Relaxed surfaces of GaBiTi5HfH2 (P4/mmm)

Miller indices refer to the conventional cell with roughly a = 4.2 Å, c = 8.4 Å. A slab's termination, or an adsorbate's site, needn't be the most stable one. Unless it was free, the lattice is the bulk crystal's, which may come from another functional.

A (001) slab (2 Bi, 2 Ga, 4 H, 2 Hf and 10 Ti atoms), relaxed in PBEsol with the first 8 atoms held:
20
Lattice="4.1393 0 0 0 4.1393 0 0 0 29.4293" pbc="T T F"
H 2.07 2.07 11.464
Bi 0 0 13.631
Hf 2.07 2.07 13.631
H 2.07 2.07 15.798
Ti 2.07 0 15.89
Ti 0 2.07 15.89
Ga 0 0 17.78
Ti 2.07 2.07 17.78
H 2.07 2.07 7.512
Ti 2.07 0 7.673
Ti 0 2.07 7.673
Ga 0 0 9.506
Ti 2.07 2.07 9.456
Ti 2.07 0 11.388
Ti 0 2.07 11.388
Ti 2.07 0 19.702
Ti 0 2.07 19.702
H 2.07 2.07 19.732
Hf 2.07 2.07 21.752
Bi 0 0 22.018

A (100) slab (3 Bi, 3 Ga, 6 H, 3 Hf and 15 Ti atoms), relaxed in PBEsol with the first 10 atoms held:
30
Lattice="4.1393 0 0 0 8.2982 0 0 0 25.3482" pbc="T T F"
Ga 0 0 11.639
Ti 2.07 1.89 11.639
Bi 0 4.149 11.639
Ti 2.07 6.408 11.639
Ti 2.07 0 13.709
Ti 0 1.89 13.709
H 2.07 1.982 13.709
Hf 2.07 4.149 13.709
H 2.07 6.316 13.709
Ti 0 6.408 13.709
Bi 0 4.149 7.276
Ti 2.07 1.8 7.635
Ti 2.07 6.498 7.635
Ga 0 0 7.713
Hf 2.07 4.149 9.497
Ti 2.07 0 9.631
Ti 0 1.969 9.571
H 2.07 1.993 9.597
Ti 0 6.329 9.571
H 2.07 6.305 9.597
Ga 0 0 15.742
Ti 2.07 1.933 15.794
Bi 0 4.149 15.763
Ti 2.07 6.366 15.794
Ti 2.07 0 17.655
Ti 0 1.955 17.677
Ti 0 6.343 17.677
H 2.07 1.992 17.764
H 2.07 6.307 17.764
Hf 2.07 4.149 17.874

A (112) slab (5 Bi, 5 Ga, 10 H, 5 Hf and 25 Ti atoms), relaxed in PBEsol:
50
Lattice="5.8538 0 0 0 10.1552 0 0 0 26.8518" pbc="T T F"
H 0 3.327 7.75
Bi 0 0.025 8.171
Ga 2.927 5.007 8.689
Ti 1.531 7.491 8.716
Ti 4.323 7.491 8.716
Hf 2.927 10.15 8.702
Ti 0 4.952 8.769
Ti 1.41 2.636 8.865
Ti 4.444 2.636 8.865
H 0 6.655 9.801
H 2.927 1.789 9.928
Ti 1.463 5.815 10.917
Ti 4.391 5.815 10.917
Hf 0 8.545 10.897
Ti 1.447 0.997 11.07
Ti 4.407 0.997 11.07
Ga 0 3.425 11.102
Ti 2.927 3.387 11.076
Bi 2.927 8.494 11.094
H 0 0.119 12.228
H 2.927 5.028 12.201
Ti 0 1.719 13.426
Ga 2.927 1.719 13.426
Ti 1.47 4.1 13.369
Ti 4.384 4.1 13.369
Bi 0 6.797 13.426
Hf 2.927 6.797 13.426
Ti 1.47 9.493 13.483
Ti 4.384 9.493 13.483
H 0 3.319 14.623
H 2.927 8.566 14.65
Ga 0 0.014 15.75
Ti 2.927 0.051 15.775
Ti 1.447 2.441 15.782
Ti 4.407 2.441 15.782
Bi 2.927 5.1 15.757
Ti 1.463 7.779 15.935
Ti 4.391 7.779 15.935
Hf 0 5.049 15.955
H 2.927 1.649 16.924
H 0 6.939 17.05
Ti 1.41 0.803 17.987
Ti 4.444 0.803 17.987
Ti 1.531 6.103 18.136
Ti 4.323 6.103 18.136
Ti 0 8.642 18.082
Hf 2.927 3.444 18.15
Ga 2.927 8.587 18.163
Bi 0 3.414 18.68
H 0 0.112 19.102

A (113) slab (6 Bi, 6 Ga, 12 H, 6 Hf and 30 Ti atoms), relaxed in PBEsol with the first 23 atoms held:
60
Lattice="5.8538 0 0 2.9269 12.0815 0 0 0 26.8611" pbc="T T F"
H 5.854 4.934 11.32
Ti 4.39 11.165 11.521
Ti 7.317 11.165 11.521
Ti 2.927 1.445 11.889
Ga 5.854 1.445 11.889
Ti 1.463 3.807 12.258
Ti 4.39 3.807 12.258
H 2.927 10.038 12.459
Bi 2.927 6.422 12.895
Hf 5.854 6.422 12.895
H 2.927 2.807 13.33
Ti 4.39 9.037 13.531
Ti 7.317 9.037 13.531
Ti 2.927 11.399 13.9
Ga 5.854 11.399 13.9
Ti 1.463 1.68 14.269
Ti 4.39 1.68 14.269
H 5.854 7.911 14.47
Hf 2.927 4.295 14.905
Bi 5.854 4.295 14.905
H 5.854 0.679 15.34
Ti 4.39 6.91 15.541
Ti 7.317 6.91 15.541
Ti 1.537 3.32 7.71
Ti 4.316 3.32 7.71
Ti 2.927 5.524 7.944
Ga 5.854 5.612 7.886
Ti 4.482 8.035 8.435
Ti 7.226 8.035 8.435
H 5.854 2.169 8.53
Bi 2.927 10.795 8.499
Hf 5.854 10.66 8.938
H 2.927 7.013 9.343
Ti 1.483 1.208 9.514
Ti 4.371 1.208 9.514
Ti 5.854 3.517 9.935
Ga 2.927 3.571 9.97
Ti 1.461 5.948 10.236
Ti 4.393 5.948 10.236
H 2.927 0.102 10.465
Hf 2.927 8.633 10.793
Bi 5.854 8.564 10.972
Ga 2.927 9.283 15.857
Ti 5.854 9.325 15.87
Ti 4.382 11.672 16.307
Ti 7.326 11.672 16.307
H 2.927 5.843 16.456
Hf 5.854 2.182 16.989
Bi 2.927 2.246 17.06
H 5.854 10.646 17.288
Ti 1.394 4.86 17.396
Ti 4.46 4.86 17.396
Ti 2.927 7.291 17.825
Ga 5.854 7.239 17.896
Ti 4.352 9.578 18.181
Ti 7.356 9.578 18.181
H 5.854 3.795 18.265
Hf 5.854 11.999 18.783
H 2.927 8.696 19.129
Bi 2.927 12.01 19.154
